Relaxed structures: Fm-3m SrTe(100) on I41/a ZrGeO4(001)

1 cell of SrTe(100) on 1 of ZrGeO4(001), with [01-1] along [100]; the film is strained by +3.1% and +3.1% in the plane and −0.8% along its normal. The learned potential PET-MAD placed the film on the substrate, for up to three pairs of terminations. DFT then relaxed up to 6 Å on each side of the interface, with the rest of the substrate held and the rest of the film rigid, and the same atoms of each slab alone.

The interface (7 Ge, 28 O, 6 Sr, 6 Te and 7 Zr atoms), relaxed in r2SCAN+rVV10:
54
Lattice="4.8685 0 0 0 4.8685 0 0 0 50.4" pbc="T T F"
O 1.043 1.234 7.002
O 3.822 3.633 7.002
Ge 0 4.867 7.736
Zr 2.433 2.433 7.963
O 3.622 0.885 8.674
O 1.246 3.982 8.673
O 1.318 1.591 9.703
O 3.55 3.276 9.704
Ge 0 2.434 10.528
Zr 2.434 4.867 10.518
O 4.026 1.128 11.379
O 0.843 3.741 11.379
O 1.594 1.137 12.301
O 3.275 3.732 12.301
Zr 0 0 13.169
Ge 2.434 2.434 13.169
O 3.732 1.594 14.037
O 1.137 3.275 14.037
O 1.137 0.84 14.939
O 3.732 4.028 14.939
Ge 2.434 0 15.807
Zr 0 2.434 15.807
O 3.275 1.297 16.675
O 1.594 3.571 16.675
O 0.84 1.297 17.578
O 4.028 3.571 17.578
Ge 0 0 18.445
Zr 2.434 2.434 18.445
O 3.571 0.84 19.313
O 1.297 4.028 19.313
O 1.29 1.584 20.221
O 3.578 3.285 20.221
Zr 2.434 0 21.088
Ge 0 2.434 21.087
O 3.969 1.187 21.958
O 0.899 3.681 21.958
O 1.508 1.094 22.877
O 3.36 3.774 22.877
Ge 2.434 2.434 23.6
Zr 0 0 23.802
O 3.572 1.535 24.587
O 1.296 3.334 24.587
Sr 2.432 2.433 26.825
Te 4.866 4.867 26.907
Te 2.43 2.431 30.166
Sr 4.865 4.865 30.192
Sr 2.43 2.43 33.483
Te 4.864 4.865 33.483
Te 2.43 2.43 36.796
Sr 4.864 4.865 36.796
Sr 2.44 2.436 40.119
Te 4.866 4.867 40.079
Sr 0.003 4.866 43.308
Te 2.434 2.432 43.429

The strained slab of Fm-3m SrTe(100) alone (6 Sr and 6 Te atoms), relaxed in r2SCAN+rVV10:
12
Lattice="4.8685 0 0 0 4.8685 0 0 0 30.24" pbc="T T F"
Te 4.863 4.862 6.831
Sr 2.431 2.426 6.951
Sr 4.862 4.861 10.14
Te 2.425 2.428 10.18
Sr 2.425 2.426 13.463
Te 4.859 4.86 13.463
Te 2.425 2.426 16.776
Sr 4.859 4.86 16.776
Sr 2.434 2.431 20.099
Te 4.86 4.863 20.059
Sr 4.866 4.862 23.288
Te 2.428 2.428 23.409
